Relaxed surfaces of GeAs (P-3m1)

Miller indices refer to the conventional cell with roughly a = 3.8 Å, c = 14.3 Å. A slab's termination, or an adsorbate's site, needn't be the most stable one. Unless it was free, the lattice is the bulk crystal's, which may come from another functional.

A (0001) slab (4 As and 4 Ge atoms), relaxed in r2SCAN with the first 4 atoms held:
8
Lattice="3.932 0 0 -1.966 3.4052 0 0 0 25.2076" pbc="T T F"
Ge 0 0 10.266
As 1.966 1.135 11.41
Ge 1.966 1.135 13.848
Ge 0 2.27 14.676
As 1.966 1.135 6.918
As 0 2.27 8.169
As 0 2.27 17.118
Ge 0 0 18.29
